Relaxed structures: Pm-3m ScPt(111) on Fm-3m ThO2(111)

3 cells of ScPt(111) on 4 of ThO2(111), with [11-2] along [10-1]; the film is strained by −1.7% and −1.7% in the plane and +1.7% along its normal. The learned potential PET-MAD placed the film on the substrate, for up to three pairs of terminations. DFT then relaxed up to 6 Å on each side of the interface, with the rest of the substrate held and the rest of the film rigid, and the same atoms of each slab alone.

The interface (48 O, 21 Pt, 21 Sc and 24 Th atoms), relaxed in r2SCAN+rVV10:
114
Lattice="7.9049 0 0 -3.9524 6.8458 0 0 0 44.8" pbc="T T F"
O 3.948 0.001 6.541
O 7.9 0.001 6.541
O 1.972 3.424 6.541
O 5.924 3.424 6.541
Th 1.973 1.14 7.277
Th 5.926 1.14 7.277
Th -0.003 4.563 7.277
Th 3.95 4.563 7.277
O -0.001 2.284 8.117
O 3.951 2.284 8.117
O -1.977 5.707 8.117
O 1.975 5.707 8.117
O 1.976 1.141 9.628
O 5.929 1.141 9.628
O 0 4.563 9.628
O 3.953 4.563 9.628
Th -0.002 2.282 10.446
Th 3.95 2.282 10.446
Th -1.978 5.705 10.446
Th 1.974 5.705 10.446
O 0 0 11.262
O 3.952 0 11.262
O -1.976 3.423 11.262
O 1.976 3.423 11.262
O 0 2.282 12.876
O 3.952 2.282 12.876
O -1.976 5.705 12.876
O 1.976 5.705 12.876
Th 0 0 13.683
Th 3.952 0 13.683
Th -1.976 3.423 13.683
Th 1.976 3.423 13.683
O 1.976 1.141 14.49
O 5.929 1.141 14.49
O 0 4.564 14.49
O 3.952 4.564 14.49
O 0 0 16.103
O 3.952 0 16.103
O -1.976 3.423 16.103
O 1.976 3.423 16.103
Th 1.976 1.141 16.91
Th 5.929 1.141 16.91
Th 0 4.564 16.91
Th 3.952 4.564 16.91
O 0 2.282 17.717
O 3.952 2.282 17.717
O -1.976 5.705 17.717
O 1.976 5.705 17.717
O 1.964 1.146 19.333
O 5.939 1.148 19.333
O 0.001 4.551 19.333
O 3.952 4.564 19.323
Th 3.952 2.279 20.132
Th -1.974 5.706 20.132
Th 1.973 5.706 20.133
Th 0 2.282 20.151
O 3.953 0 20.898
O 1.987 3.427 20.966
O 5.92 3.431 20.965
O 3.948 6.835 20.967
O 3.986 2.154 22.522
O 1.845 5.735 22.526
O -1.885 5.803 22.523
O 0.004 2.283 22.568
Th 3.952 0 23.325
Th 5.866 3.376 23.358
Th 1.969 3.499 23.363
Th -3.881 6.815 23.36
O 3.952 4.565 23.597
O 6.037 0.969 24.28
O 2.082 1.325 24.295
O -0.222 4.561 24.297
Pt 4.847 3.18 26.248
Sc 6.196 0.706 26.283
Sc 2.242 1.601 26.3
Sc -0.556 4.547 26.298
Pt 2.256 4.467 26.268
Pt -3.231 6.072 26.265
Pt 3.961 0.002 27.855
Pt 0.039 2.279 27.957
Pt 3.934 4.562 28.367
Sc 5.292 2.321 28.758
Sc 1.32 4.582 28.782
Sc -2.643 6.828 28.777
Pt 6.58 0.043 29.844
Pt 2.638 2.259 29.814
Pt -1.293 4.597 29.847
Sc 3.953 0.022 30.698
Sc 0.009 2.294 30.724
Sc 3.945 4.567 30.879
Pt 1.311 0.004 31.709
Pt 5.264 2.286 31.709
Pt 1.311 4.568 31.709
Sc 6.581 0.004 32.672
Sc 2.629 2.286 32.672
Sc -1.324 4.568 32.672
Pt 3.945 0.005 33.642
Pt -0.008 2.287 33.642
Pt 3.945 4.569 33.642
Sc 1.31 0.004 34.539
Sc 5.262 2.286 34.539
Sc 1.31 4.568 34.539
Pt 6.576 0.005 35.546
Pt 2.624 2.287 35.546
Pt -1.328 4.569 35.546
Sc 3.942 0.006 36.489
Sc -0.01 2.288 36.489
Sc 3.942 4.57 36.489
Pt 1.304 0.007 37.344
Pt 5.256 2.289 37.344
Pt 1.304 4.571 37.344
Sc 6.575 0.008 38.287
Sc 2.622 2.29 38.287
Sc -1.33 4.572 38.287

The strained slab of Pm-3m ScPt(111) alone (21 Pt and 21 Sc atoms), relaxed in r2SCAN+rVV10:
42
Lattice="7.9049 0 0 -3.9524 6.8458 0 0 0 25.6" pbc="T T F"
Pt 1.34 0.008 6.829
Pt 5.293 2.29 6.829
Pt 1.341 4.572 6.829
Sc 6.605 0 7.283
Sc 2.653 2.281 7.282
Sc -1.299 4.564 7.282
Pt 0.018 2.281 8.459
Pt 3.97 4.563 8.459
Pt 0.017 6.845 8.459
Sc 1.339 0.005 9.336
Sc 5.291 2.287 9.336
Sc 1.339 4.569 9.336
Pt 6.615 0.017 10.273
Pt 2.663 2.299 10.272
Pt -1.289 4.581 10.272
Sc 3.972 0.004 11.226
Sc 0.02 2.286 11.226
Sc 3.972 4.568 11.226
Pt 5.284 2.277 12.204
Pt 1.331 4.559 12.204
Pt -2.621 6.841 12.204
Sc 2.649 2.277 13.167
Sc -1.304 4.559 13.167
Sc 2.649 6.841 13.167
Pt 0.012 2.277 14.137
Pt 3.965 4.559 14.137
Pt 0.012 6.841 14.137
Sc 5.282 2.277 15.034
Sc 1.33 4.559 15.034
Sc -2.623 6.841 15.034
Pt 2.644 2.277 16.041
Pt -1.309 4.559 16.041
Pt 2.644 6.841 16.041
Sc 0.01 2.278 16.984
Sc 3.962 4.56 16.984
Sc 0.01 6.842 16.984
Pt 5.276 2.28 17.839
Pt 1.324 4.562 17.839
Pt -2.629 6.844 17.839
Sc 2.642 2.281 18.782
Sc -1.31 4.563 18.782
Sc 2.642 6.845 18.782

The interface (48 O, 21 Pt, 21 Sc and 24 Th atoms), relaxed in r2SCAN+rVV10:
114
Lattice="7.9049 0 0 -3.9524 6.8458 0 0 0 44.8" pbc="T T F"
O 3.948 0.001 6.547
O 7.9 0.001 6.547
O 1.972 3.424 6.547
O 5.924 3.424 6.547
Th 1.973 1.14 7.283
Th 5.926 1.14 7.283
Th -0.003 4.563 7.283
Th 3.95 4.563 7.283
O -0.001 2.284 8.123
O 3.951 2.284 8.123
O -1.977 5.707 8.123
O 1.975 5.707 8.123
O 1.976 1.141 9.634
O 5.929 1.141 9.634
O 0 4.563 9.634
O 3.953 4.563 9.634
Th -0.002 2.282 10.452
Th 3.95 2.282 10.452
Th -1.978 5.705 10.452
Th 1.974 5.705 10.452
O 0 0 11.268
O 3.952 0 11.268
O -1.976 3.423 11.268
O 1.976 3.423 11.268
O 0 2.282 12.882
O 3.952 2.282 12.882
O -1.976 5.705 12.882
O 1.976 5.705 12.882
Th 0 0 13.689
Th 3.952 0 13.689
Th -1.976 3.423 13.689
Th 1.976 3.423 13.689
O 1.976 1.141 14.496
O 5.929 1.141 14.496
O 0 4.564 14.496
O 3.952 4.564 14.496
O 0 0 16.109
O 3.952 0 16.109
O -1.976 3.423 16.109
O 1.976 3.423 16.109
Th 1.976 1.141 16.916
Th 5.929 1.141 16.916
Th 0 4.564 16.916
Th 3.952 4.564 16.916
O 0 2.282 17.723
O 3.952 2.282 17.723
O -1.976 5.705 17.723
O 1.976 5.705 17.723
O 1.978 1.141 19.335
O 5.929 1.124 19.338
O 0.016 4.573 19.337
O 3.938 4.571 19.338
Th -0.006 2.288 20.141
Th 3.963 2.284 20.141
Th -1.977 5.695 20.141
Th 1.978 5.705 20.145
O -1.973 3.424 20.894
O 0.009 0.004 20.977
O 3.946 0.001 20.98
O 1.979 3.415 20.978
O -0.117 2.315 22.532
O 4.049 2.365 22.532
O -1.95 5.585 22.535
O 1.979 5.705 22.556
Th -0.015 0.086 23.344
Th 2.066 3.402 23.34
Th -0.06 6.78 23.344
Th -1.973 3.42 23.379
O 1.983 1.148 23.568
O 5.782 1.131 24.267
O 0.083 4.432 24.264
O 4.02 4.687 24.262
Pt 1.96 1.088 26.114
Sc 5.144 1.154 26.228
Sc 0.382 3.853 26.225
Sc 4.368 5.23 26.214
Pt -1.972 3.427 27.381
Pt 1.989 5.697 27.401
Sc -0.182 1.114 27.925
Sc 3.056 3.009 27.924
Sc -0.882 6.111 27.915
Pt 4.692 1.149 29.125
Pt 0.63 3.472 29.125
Pt 4.572 5.591 29.135
Sc -1.961 3.402 30.048
Sc 1.976 5.695 30.034
Sc 1.984 1.123 30.16
Pt -0.628 1.132 30.967
Pt 3.285 3.385 30.982
Pt -0.649 5.716 30.968
Sc 4.616 1.12 31.954
Sc 0.664 3.402 31.954
Sc 4.616 5.684 31.954
Pt 1.981 1.12 32.918
Pt 5.933 3.402 32.918
Pt 1.981 5.684 32.918
Sc 7.247 1.118 33.85
Sc 3.295 3.4 33.85
Sc -0.658 5.682 33.85
Pt 4.609 1.119 34.867
Pt 0.656 3.401 34.867
Pt 4.609 5.683 34.867
Sc 1.972 1.117 35.768
Sc 5.924 3.399 35.768
Sc 1.972 5.681 35.768
Pt 7.238 1.115 36.586
Pt 3.286 3.397 36.586
Pt -0.667 5.679 36.586
Sc 4.605 1.115 37.835
Sc 0.653 3.397 37.835
Sc 4.605 5.678 37.835
Pt 1.967 1.113 38.289
Pt 5.92 3.395 38.289
Pt 1.967 5.677 38.289

The strained slab of Pm-3m ScPt(111) alone (21 Pt and 21 Sc atoms), relaxed in r2SCAN+rVV10:
42
Lattice="7.9049 0 0 -3.9524 6.8458 0 0 0 25.6" pbc="T T F"
Sc 4.686 1.185 6.773
Sc 0.733 3.467 6.773
Sc -3.219 5.749 6.773
Pt 2.056 1.194 7.748
Pt -1.897 3.476 7.748
Pt 2.056 5.758 7.748
Sc -0.581 1.191 8.595
Sc 3.371 3.473 8.595
Sc -0.581 5.755 8.595
Pt 4.682 1.179 9.498
Pt 0.73 3.461 9.497
Pt -3.223 5.743 9.497
Sc 2.038 1.163 10.54
Sc -1.915 3.445 10.54
Sc 2.038 5.727 10.54
Pt -0.603 1.154 11.452
Pt 3.349 3.436 11.452
Pt -0.603 5.718 11.452
Sc 4.652 1.128 12.445
Sc 0.699 3.41 12.445
Sc -3.253 5.692 12.445
Pt 2.017 1.128 13.409
Pt -1.936 3.41 13.409
Pt 2.017 5.692 13.409
Sc -0.622 1.127 14.341
Sc 3.331 3.409 14.341
Sc -0.622 5.69 14.341
Pt 4.644 1.128 15.358
Pt 0.692 3.41 15.358
Pt -3.26 5.692 15.358
Sc 2.008 1.125 16.259
Sc -1.944 3.407 16.259
Sc 2.008 5.689 16.259
Pt -0.631 1.124 17.077
Pt 3.322 3.406 17.077
Pt -0.631 5.688 17.077
Sc 4.641 1.123 18.326
Sc 0.689 3.405 18.326
Sc -3.264 5.687 18.326
Pt 2.003 1.122 18.78
Pt -1.949 3.404 18.78
Pt 2.003 5.686 18.78
